Relaxed structures: Fm-3m Ir(110) on Cmc21 K2Se3(100)

8 cells of Ir(110) on 1 of K2Se3(100), with [001] along [001]; the film is strained by −1.1% and −4.4% in the plane and +1.8% along its normal. The learned potential PET-MAD placed the film on the substrate, for up to three pairs of terminations. DFT then relaxed up to 6 Å on each side of the interface, with the rest of the substrate held and the rest of the film rigid, and the same atoms of each slab alone.

The interface (72 Ir, 24 K and 36 Se atoms), relaxed in r2SCAN+rVV10:
132
Lattice="7.5783 0 0 0 10.3607 0 0 0 48" pbc="T T F"
Se 2.925 2.075 6.678
Se 6.711 8.286 6.683
K 5.698 0.879 8.257
K 1.901 9.483 8.264
Se 1.428 2.34 8.472
Se 5.223 8.02 8.482
K 3.895 4.424 8.686
K 0.114 5.936 8.688
Se 2.674 1.671 10.402
Se 6.466 3.442 10.433
Se 2.684 6.922 10.439
Se 6.479 8.693 10.402
K 0.018 0.86 12.317
Se 5.038 3.001 12.317
K 1.68 4.153 12.317
K 5.469 6.208 12.317
Se 1.249 7.36 12.317
K 3.807 9.501 12.317
Se 6.445 3.532 14.184
Se 2.656 6.828 14.184
Se 2.656 1.648 14.264
Se 6.445 8.713 14.264
K 5.469 1.027 16.13
Se 1.249 2.179 16.13
K 3.807 4.321 16.13
K 0.018 6.04 16.13
Se 5.038 8.181 16.13
K 1.68 9.333 16.13
Se 2.656 1.648 17.997
Se 6.445 8.713 17.997
Se 6.445 3.532 18.076
Se 2.656 6.828 18.076
K 0.018 0.86 19.943
Se 5.038 3.001 19.943
K 1.68 4.153 19.943
K 5.469 6.208 19.943
Se 1.249 7.36 19.943
K 3.807 9.501 19.943
Se 6.445 3.532 21.809
Se 2.656 6.828 21.809
Se 2.656 1.648 21.889
Se 6.445 8.713 21.889
K 5.469 1.027 23.756
Se 1.249 2.179 23.756
K 3.807 4.321 23.756
K 0.018 6.04 23.756
Se 5.038 8.181 23.756
K 1.68 9.333 23.756
Se 2.7 1.504 25.523
Se 6.459 8.778 25.596
Se 2.516 6.748 25.707
Se 5.918 3.178 26.572
K 2.924 4.121 27.203
K 7.234 6.184 27.307
K 0.274 0.836 27.392
K 3.806 9.093 27.426
Se 4.929 1.878 28.4
Se 0.497 3.67 29.236
Se 4.252 6.237 29.205
Se 0.483 8.657 29.192
Ir 2.357 2.255 30.489
Ir 6.142 2.262 30.453
Ir 2.364 4.863 30.48
Ir 6.159 4.872 30.502
Ir 2.353 7.473 30.48
Ir 6.152 7.468 30.473
Ir 6.163 10.039 30.517
Ir 2.335 10.067 30.522
Ir 0.46 0.989 31.828
Ir 4.252 0.979 31.779
Ir 4.243 3.558 31.814
Ir 0.463 6.162 31.837
Ir 4.246 8.765 31.806
Ir 0.47 3.586 31.907
Ir 4.256 6.165 31.869
Ir 0.462 8.749 31.915
Ir 2.366 2.277 33.226
Ir 6.136 2.277 33.201
Ir 2.363 4.868 33.236
Ir 6.146 4.864 33.227
Ir 2.354 7.46 33.225
Ir 6.146 7.461 33.236
Ir 2.363 10.053 33.229
Ir 6.142 10.054 33.218
Ir 0.458 0.983 34.595
Ir 4.258 0.982 34.6
Ir 0.458 3.57 34.596
Ir 4.257 3.572 34.603
Ir 0.464 6.162 34.605
Ir 4.249 6.16 34.591
Ir 0.461 8.753 34.602
Ir 4.253 8.756 34.599
Ir 2.358 2.278 35.973
Ir 6.147 2.278 35.973
Ir 2.358 4.868 35.973
Ir 6.147 4.868 35.973
Ir 2.358 7.458 35.973
Ir 6.147 7.458 35.973
Ir 2.358 10.049 35.973
Ir 6.147 10.049 35.973
Ir 0.464 0.983 37.312
Ir 4.253 0.983 37.312
Ir 0.464 3.573 37.312
Ir 4.253 3.573 37.312
Ir 0.464 6.163 37.312
Ir 4.253 6.163 37.312
Ir 0.464 8.754 37.312
Ir 4.253 8.754 37.312
Ir 2.36 2.277 38.705
Ir 6.149 2.277 38.705
Ir 2.36 4.867 38.705
Ir 6.149 4.867 38.705
Ir 2.36 7.458 38.705
Ir 6.149 7.458 38.705
Ir 2.36 10.048 38.705
Ir 6.149 10.048 38.705
Ir 0.467 0.982 40.114
Ir 4.256 0.982 40.114
Ir 0.467 3.573 40.114
Ir 4.256 3.573 40.114
Ir 0.467 6.163 40.114
Ir 4.256 6.163 40.114
Ir 0.467 8.753 40.114
Ir 4.256 8.753 40.114
Ir 2.363 2.277 41.364
Ir 6.153 2.277 41.364
Ir 2.363 4.867 41.364
Ir 6.153 4.867 41.364
Ir 2.363 7.457 41.364
Ir 6.153 7.457 41.364
Ir 2.363 10.047 41.364
Ir 6.153 10.047 41.364

The slab of Cmc21 K2Se3(100) alone (24 K and 36 Se atoms), relaxed in r2SCAN+rVV10:
60
Lattice="7.5783 0 0 0 10.3607 0 0 0 35.84" pbc="T T F"
Se 2.925 2.075 6.563
Se 6.711 8.286 6.567
K 5.698 0.879 8.141
K 1.901 9.483 8.148
Se 1.428 2.34 8.356
Se 5.223 8.02 8.367
K 3.895 4.424 8.571
K 0.114 5.936 8.573
Se 2.674 1.671 10.286
Se 6.466 3.442 10.318
Se 2.684 6.922 10.324
Se 6.479 8.693 10.287
K 0.018 0.86 12.202
Se 5.038 3.001 12.202
K 1.68 4.153 12.202
K 5.469 6.208 12.202
Se 1.249 7.36 12.202
K 3.807 9.501 12.202
Se 2.656 1.648 14.148
Se 6.445 3.532 14.068
Se 2.656 6.828 14.068
Se 6.445 8.713 14.148
K 5.469 1.027 16.015
Se 1.249 2.179 16.015
K 3.807 4.321 16.015
K 0.018 6.04 16.015
Se 5.038 8.181 16.015
K 1.68 9.333 16.015
Se 2.656 1.648 17.881
Se 6.445 8.713 17.881
Se 6.445 3.532 17.961
Se 2.656 6.828 17.961
K 0.018 0.86 19.828
Se 5.038 3.001 19.828
K 1.68 4.153 19.828
K 5.469 6.208 19.828
Se 1.249 7.36 19.828
K 3.807 9.501 19.828
Se 6.445 3.532 21.694
Se 2.656 6.828 21.694
Se 2.656 1.648 21.774
Se 6.445 8.713 21.774
K 5.469 1.027 23.64
Se 1.249 2.179 23.64
K 3.807 4.321 23.64
K 0.018 6.04 23.64
Se 5.038 8.181 23.64
K 1.68 9.333 23.64
Se 2.708 1.728 25.506
Se 6.492 3.531 25.542
Se 2.703 6.827 25.54
Se 6.496 8.629 25.508
K 0.115 0.774 27.263
K 3.902 9.579 27.265
Se 5.225 2.85 27.455
Se 1.433 7.501 27.453
K 1.902 4.299 27.682
K 5.695 6.048 27.692
Se 6.712 3.163 29.246
Se 2.919 7.182 29.244

The strained slab of Fm-3m Ir(110) alone (72 Ir atoms), relaxed in r2SCAN+rVV10:
72
Lattice="7.5783 0 0 0 10.3607 0 0 0 24" pbc="T T F"
Ir 2.304 2.213 6.6
Ir 6.093 2.213 6.6
Ir 2.304 4.804 6.6
Ir 6.093 4.804 6.6
Ir 2.304 7.394 6.6
Ir 6.093 7.394 6.6
Ir 2.304 9.984 6.6
Ir 6.093 9.984 6.6
Ir 0.409 0.918 7.854
Ir 4.198 0.918 7.854
Ir 0.409 3.508 7.854
Ir 4.198 3.508 7.854
Ir 0.409 6.099 7.854
Ir 4.198 6.099 7.854
Ir 0.409 8.689 7.854
Ir 4.198 8.689 7.854
Ir 2.303 2.214 9.281
Ir 6.092 2.214 9.281
Ir 2.303 4.804 9.281
Ir 6.092 4.804 9.281
Ir 2.303 7.394 9.281
Ir 6.092 7.394 9.281
Ir 2.303 9.984 9.281
Ir 6.092 9.984 9.281
Ir 0.408 0.919 10.641
Ir 4.197 0.919 10.641
Ir 0.408 3.509 10.641
Ir 4.197 3.509 10.641
Ir 0.408 6.099 10.641
Ir 4.197 6.099 10.641
Ir 0.408 8.689 10.641
Ir 4.197 8.689 10.641
Ir 2.302 2.214 12.009
Ir 6.091 2.214 12.009
Ir 2.302 4.804 12.009
Ir 6.091 4.804 12.009
Ir 2.302 7.394 12.009
Ir 6.091 7.394 12.009
Ir 2.302 9.985 12.009
Ir 6.091 9.985 12.009
Ir 0.408 0.919 13.348
Ir 4.197 0.919 13.348
Ir 0.408 3.509 13.348
Ir 4.197 3.509 13.348
Ir 0.408 6.099 13.348
Ir 4.197 6.099 13.348
Ir 0.408 8.69 13.348
Ir 4.197 8.69 13.348
Ir 2.303 2.213 14.741
Ir 6.092 2.213 14.741
Ir 2.303 4.804 14.741
Ir 6.092 4.804 14.741
Ir 2.303 7.394 14.741
Ir 6.092 7.394 14.741
Ir 2.303 9.984 14.741
Ir 6.092 9.984 14.741
Ir 0.411 0.919 16.151
Ir 4.2 0.919 16.151
Ir 0.411 3.509 16.151
Ir 4.2 3.509 16.151
Ir 0.411 6.099 16.151
Ir 4.2 6.099 16.151
Ir 0.411 8.689 16.151
Ir 4.2 8.689 16.151
Ir 2.307 2.213 17.401
Ir 6.096 2.213 17.401
Ir 2.307 4.803 17.401
Ir 6.096 4.803 17.401
Ir 2.307 7.393 17.401
Ir 6.096 7.393 17.401
Ir 2.307 9.984 17.401
Ir 6.096 9.984 17.401
